Relaxed crystal structures

Cs2TeI6 (Fm-3m), relaxed in r2SCAN+rVV10:
{"group": "Fm-3m", "cell": {"a": 11.684}, "sites": [["Cs", "8c", 0.25, 0.25, 0.25], ["Te", "4a", 0, 0, 0], ["I", "24e", 0.252, 0, 0]]}

Cs2ZrI6 (Fm-3m), relaxed in r2SCAN+rVV10:
{"group": "Fm-3m", "cell": {"a": 11.602}, "sites": [["Cs", "8c", 0.25, 0.25, 0.25], ["Zr", "4a", 0, 0, 0], ["I", "24e", 0.2469, 0, 0]]}

Cs2TeBr6 (Fm-3m), relaxed in r2SCAN+rVV10:
{"group": "Fm-3m", "cell": {"a": 10.866}, "sites": [["Cs", "8c", 0.25, 0.25, 0.25], ["Te", "4a", 0, 0, 0], ["Br", "24e", 0.2499, 0, 0]]}

Cs2PoBr6 (Fm-3m), relaxed in r2SCAN+rVV10:
{"group": "Fm-3m", "cell": {"a": 10.953}, "sites": [["Cs", "8c", 0.25, 0.25, 0.25], ["Po", "4a", 0, 0, 0], ["Br", "24e", 0.2526, 0, 0]]}

Cs2SeI6 (Fm-3m), relaxed in r2SCAN+rVV10:
{"group": "Fm-3m", "cell": {"a": 11.452}, "sites": [["Cs", "8c", 0.25, 0.25, 0.25], ["Se", "4a", 0, 0, 0], ["I", "24e", 0.2465, 0, 0]]}

Cs2CeBr6 (Fm-3m), relaxed in r2SCAN+rVV10:
{"group": "Fm-3m", "cell": {"a": 10.987}, "sites": [["Cs", "8c", 0.25, 0.25, 0.25], ["Ce", "4a", 0, 0, 0], ["Br", "24e", 0.2524, 0, 0]]}

Cs2PbI6 (Fm-3m), relaxed in r2SCAN+rVV10:
{"group": "Fm-3m", "cell": {"a": 11.686}, "sites": [["Cs", "8c", 0.25, 0.25, 0.25], ["Pb", "4a", 0, 0, 0], ["I", "24e", 0.2547, 0, 0]]}

Cs2PaCl6 (Fm-3m), relaxed in r2SCAN+rVV10:
{"group": "Fm-3m", "cell": {"a": 10.552}, "sites": [["Cs", "8c", 0.25, 0.25, 0.25], ["Pa", "4a", 0, 0, 0], ["Cl", "24e", 0.2502, 0, 0]]}

Cs6OTe2 (Fm-3m), relaxed in r2SCAN+rVV10:
{"group": "Fm-3m", "cell": {"a": 11.398}, "sites": [["Te", "8c", 0.25, 0.25, 0.25], ["O", "4a", 0, 0, 0], ["Cs", "24e", 0.2432, 0, 0]]}

Cs2CeF6 (Fm-3m), relaxed in PBEsol:
{"group": "Fm-3m", "cell": {"a": 9.385}, "sites": [["Cs", "8c", 0.25, 0.25, 0.25], ["Ce", "4a", 0, 0, 0], ["F", "24e", 0.2286, 0, 0]]}

Cs2BiBr6 (Fm-3m), relaxed in r2SCAN+rVV10:
{"group": "Fm-3m", "cell": {"a": 10.876}, "sites": [["Cs", "8c", 0.25, 0.25, 0.25], ["Bi", "4a", 0, 0, 0], ["Br", "24e", 0.2544, 0, 0]]}
